Relaxed structures: Fm-3m Al(100) on Fm-3m LaTe(100)

13 cells of Al(100) on 5 of LaTe(100), with [05-1] along [01-3]; the film is strained by +0.8% and +0.8% in the plane and −0.8% along its normal. The learned potential PET-MAD placed the film on the substrate, for up to three pairs of terminations. DFT then relaxed up to 6 Å on each side of the interface, with the rest of the substrate held and the rest of the film rigid, and the same atoms of each slab alone.

The interface (Al78La20Te20), relaxed in r2SCAN+rVV10:
118
Lattice="4.5725 9.1449 0 -9.1449 4.5725 0 0 0 38.4" pbc="T T F"
Te -9.13 4.565 7.645
Te -4.557 4.565 7.645
Te 0.015 4.565 7.645
Te -4.557 9.137 7.645
Te 0.015 9.137 7.645
La -2.271 2.28 8.058
La -6.843 6.853 8.058
La -2.271 6.853 8.058
La 2.302 6.853 8.058
La -2.271 11.425 8.058
La -4.565 4.566 10.978
La 0.008 4.566 10.978
La -4.565 9.139 10.978
La 0.008 9.139 10.978
La -4.565 13.711 10.978
Te -2.278 2.281 11.133
Te -6.85 6.853 11.133
Te -2.278 6.853 11.133
Te 2.295 6.853 11.133
Te -2.278 11.426 11.133
La -2.28 2.281 14.294
La -6.847 6.861 14.294
La -2.287 6.859 14.294
La 2.291 6.866 14.294
La -2.281 11.433 14.265
Te -9.133 4.577 14.387
Te -4.564 4.568 14.387
Te 0.006 4.574 14.384
Te -0.001 9.143 14.386
Te -4.569 9.153 14.386
Te -2.278 11.433 17.397
Te -2.229 2.189 17.453
Te -2.379 6.812 17.452
Te -6.755 6.911 17.453
Te 2.244 6.959 17.453
La 0.005 4.577 17.894
La -4.535 4.412 18.022
La -8.975 4.604 18.022
La -0.156 9.116 18.022
La -4.595 9.31 18.022
Al -2.428 3.342 20.688
Al -6.455 4.289 20.682
Al 2.457 5.803 20.689
Al -7.898 6.702 20.69
Al -1.214 7.015 20.687
Al -2.663 9.428 20.679
Al -0.27 11.042 20.681
Al -4.276 11.822 20.68
Al -1.101 0.71 20.855
Al -3.849 5.688 20.854
Al -5.265 8.028 20.854
Al 1.132 8.439 20.851
Al 0.015 4.572 20.986
Al -4.399 3.698 22.747
Al -8.255 4.731 22.748
Al -5.826 6.131 22.747
Al -3.288 7.587 22.746
Al 3.029 7.876 22.746
Al -0.86 8.987 22.746
Al -4.716 10.02 22.747
Al 1.573 10.415 22.746
Al -2.272 11.431 22.653
Al -0.523 2.612 22.812
Al 1.976 4.035 22.811
Al -1.946 5.111 22.811
Al 0.553 6.535 22.81
Al -1.052 0.689 24.741
Al -2.469 3.174 24.745
Al -6.319 4.207 24.733
Al 0.015 4.573 24.745
Al -3.869 5.64 24.741
Al 2.499 5.973 24.745
Al -7.73 6.661 24.745
Al -1.384 7.057 24.745
Al -5.246 8.079 24.741
Al 1.082 8.457 24.74
Al -2.795 9.511 24.733
Al -0.351 10.908 24.733
Al -4.192 11.956 24.733
Al -0.512 2.639 26.701
Al -4.381 3.694 26.701
Al 1.95 4.045 26.701
Al -8.25 4.749 26.701
Al -1.919 5.101 26.701
Al -5.788 6.156 26.701
Al 0.543 6.508 26.701
Al -3.326 7.563 26.701
Al 3.005 7.915 26.701
Al -0.864 8.97 26.701
Al -4.733 10.025 26.701
Al 1.598 10.377 26.701
Al -2.271 11.432 26.701
Al -1.042 0.702 28.702
Al -2.449 3.164 28.702
Al -6.318 4.22 28.702
Al 0.013 4.571 28.702
Al -3.855 5.627 28.702
Al 2.476 5.978 28.702
Al -7.724 6.682 28.702
Al -1.393 7.034 28.702
Al -5.262 8.089 28.702
Al 1.069 8.44 28.702
Al -2.8 9.496 28.702
Al -0.338 10.902 28.702
Al -4.207 11.958 28.702
Al -0.514 2.636 30.718
Al -4.383 3.691 30.718
Al 1.948 4.043 30.718
Al -8.252 4.746 30.718
Al -1.921 5.098 30.718
Al -5.79 6.153 30.718
Al 0.542 6.505 30.718
Al -3.328 7.56 30.718
Al 3.004 7.912 30.718
Al -0.865 8.967 30.718
Al -4.734 10.022 30.718
Al 1.597 10.374 30.718
Al -2.272 11.429 30.718

The strained slab of Fm-3m Al(100) alone (Al78), relaxed in r2SCAN+rVV10:
78
Lattice="4.5725 9.1449 0 -9.1449 4.5725 0 0 0 24" pbc="T T F"
Al -1.039 0.71 7.058
Al -2.446 3.172 7.058
Al -6.315 4.227 7.058
Al 0.016 4.579 7.058
Al -3.853 5.634 7.058
Al 2.478 5.986 7.058
Al -7.722 6.689 7.058
Al -1.391 7.041 7.058
Al -5.26 8.096 7.058
Al 1.071 8.448 7.058
Al -2.798 9.503 7.058
Al -0.336 10.91 7.058
Al -4.205 11.965 7.058
Al -0.512 2.644 9.056
Al -4.381 3.7 9.056
Al 1.95 4.051 9.056
Al -8.25 4.755 9.056
Al -1.918 5.106 9.056
Al -5.787 6.162 9.056
Al 0.544 6.513 9.056
Al -3.325 7.569 9.056
Al 3.006 7.92 9.056
Al -0.863 8.975 9.056
Al -4.732 10.031 9.056
Al 1.599 10.382 9.056
Al -2.27 11.438 9.056
Al -1.039 0.71 11.04
Al -2.446 3.172 11.04
Al -6.315 4.227 11.04
Al 0.016 4.579 11.04
Al -3.853 5.634 11.04
Al 2.478 5.986 11.04
Al -7.722 6.689 11.04
Al -1.391 7.041 11.04
Al -5.26 8.096 11.04
Al 1.071 8.448 11.04
Al -2.798 9.503 11.04
Al -0.336 10.91 11.04
Al -4.205 11.965 11.04
Al -0.511 2.645 13.004
Al -4.38 3.7 13.004
Al 1.951 4.052 13.004
Al -8.249 4.755 13.004
Al -1.918 5.107 13.004
Al -5.787 6.162 13.004
Al 0.544 6.514 13.004
Al -3.325 7.569 13.004
Al 3.006 7.921 13.004
Al -0.863 8.976 13.004
Al -4.732 10.031 13.004
Al 1.599 10.383 13.004
Al -2.27 11.438 13.004
Al -1.041 0.709 15.004
Al -2.448 3.171 15.004
Al -6.317 4.226 15.004
Al 0.014 4.578 15.004
Al -3.855 5.633 15.004
Al 2.477 5.985 15.004
Al -7.724 6.688 15.004
Al -1.393 7.04 15.004
Al -5.261 8.095 15.004
Al 1.07 8.447 15.004
Al -2.799 9.502 15.004
Al -0.337 10.909 15.004
Al -4.206 11.964 15.004
Al -0.513 2.642 17.02
Al -4.382 3.697 17.02
Al 1.949 4.049 17.02
Al -8.251 4.753 17.02
Al -1.92 5.104 17.02
Al -5.789 6.159 17.02
Al 0.542 6.511 17.02
Al -3.327 7.566 17.02
Al 3.005 7.918 17.02
Al -0.864 8.973 17.02
Al -4.734 10.028 17.02
Al 1.598 10.38 17.02
Al -2.271 11.435 17.02
